Relaxed structures: I-42m Cu2HgSiTe4(110) on P63/mmc WSe2(0001)

2 cells of Cu2HgSiTe4(110) on 11 of WSe2(0001), with [1-10] along [5-4-10]; the film is strained by +3.5% and −1.8% in the plane and −0.7% along its normal. The learned potential PET-MAD placed the film on the substrate, for up to three pairs of terminations. DFT then relaxed up to 6 Å on each side of the interface, with the rest of the substrate held and the rest of the film rigid, and the same atoms of each slab alone.

The strained slab of I-42m Cu2HgSiTe4(110) alone (24 Cu, 12 Hg, 12 Si and 48 Te atoms), relaxed in r2SCAN+rVV10:
96
Lattice="-1.6497 8.5719 0 -11.5476 -2.8573 0 0 0 40.32" pbc="T T F"
Te -1.758 0.326 7.123
Te -8.355 3.186 7.123
Cu -6.477 1.943 7.95
Cu -1.528 7.657 7.952
Te -10.786 0.456 9.175
Te -5.837 6.17 9.176
Si -2.793 -0.234 9.275
Si -9.392 2.625 9.275
Te -4.789 1.382 9.577
Te -11.387 4.241 9.579
Hg -9.126 -1.587 9.901
Hg -4.177 4.126 9.901
Cu -11.826 -0.242 11.438
Te -1.351 0.225 11.356
Te -7.95 3.082 11.356
Cu -6.877 5.471 11.438
Cu -6.281 1.179 11.645
Cu -1.333 6.894 11.646
Te -7.052 -1.26 11.761
Te -2.103 4.454 11.761
Si -8.641 -1.682 13.716
Hg -2.882 -0.3 13.711
Te -10.591 -0.069 13.716
Te -4.861 1.734 13.712
Hg -9.481 2.557 13.711
Si -3.692 4.032 13.716
Te -11.46 4.591 13.712
Te -5.642 5.646 13.716
Te -7.091 -1.235 15.689
Te -2.143 4.479 15.689
Cu -11.959 -0.254 15.875
Cu -6.179 1.179 15.852
Cu -12.777 4.036 15.852
Cu -7.01 5.46 15.875
Te -1.323 0.191 16.038
Te -7.922 3.048 16.038
Hg -8.656 -1.729 18.01
Si -2.867 -0.254 18.015
Te -10.635 0.305 18.011
Te -4.817 1.36 18.015
Si -9.466 2.604 18.015
Hg -3.707 3.986 18.01
Te -11.416 4.217 18.015
Te -5.686 6.02 18.011
Te -1.318 0.193 19.988
Te -7.916 3.051 19.988
Cu -11.953 -0.25 20.151
Cu -6.185 1.174 20.175
Cu -12.784 4.032 20.175
Cu -7.004 5.465 20.151
Te -7.097 -1.238 20.337
Te -2.148 4.477 20.337
Si -8.641 -1.682 22.315
Hg -2.882 -0.3 22.31
Te -10.591 -0.069 22.314
Te -4.861 1.734 22.31
Hg -9.481 2.557 22.31
Si -3.692 4.032 22.315
Te -11.46 4.591 22.31
Te -5.642 5.646 22.314
Te -7.091 -1.235 24.287
Te -2.143 4.479 24.287
Cu -11.959 -0.254 24.474
Cu -6.179 1.179 24.451
Cu -12.777 4.036 24.451
Cu -7.01 5.46 24.474
Te -1.323 0.191 24.637
Te -7.922 3.048 24.637
Hg -8.656 -1.729 26.609
Si -2.867 -0.254 26.614
Te -10.635 0.305 26.61
Te -4.817 1.36 26.614
Si -9.466 2.604 26.614
Hg -3.707 3.986 26.609
Te -11.416 4.217 26.614
Te -5.686 6.02 26.61
Te -1.284 0.148 28.565
Te -7.883 3.005 28.565
Cu -0.54 2.592 28.654
Cu -7.138 5.449 28.654
Cu -6.03 1.175 28.913
Cu -12.629 4.033 28.913
Te -7.141 -1.207 28.984
Te -2.192 4.508 28.984
Hg -3.39 -0.12 30.408
Hg -9.989 2.738 30.408
Te -10.566 -0.029 30.71
Te -5.617 5.686 30.71
Si -8.598 -1.659 31.063
Si -3.649 4.055 31.063
Te -5.05 1.899 31.206
Te -11.648 4.756 31.206
Cu -0.73 3.398 32.335
Cu -7.328 6.255 32.335
Te -7.541 -1.066 33.203
Te -2.592 4.649 33.203
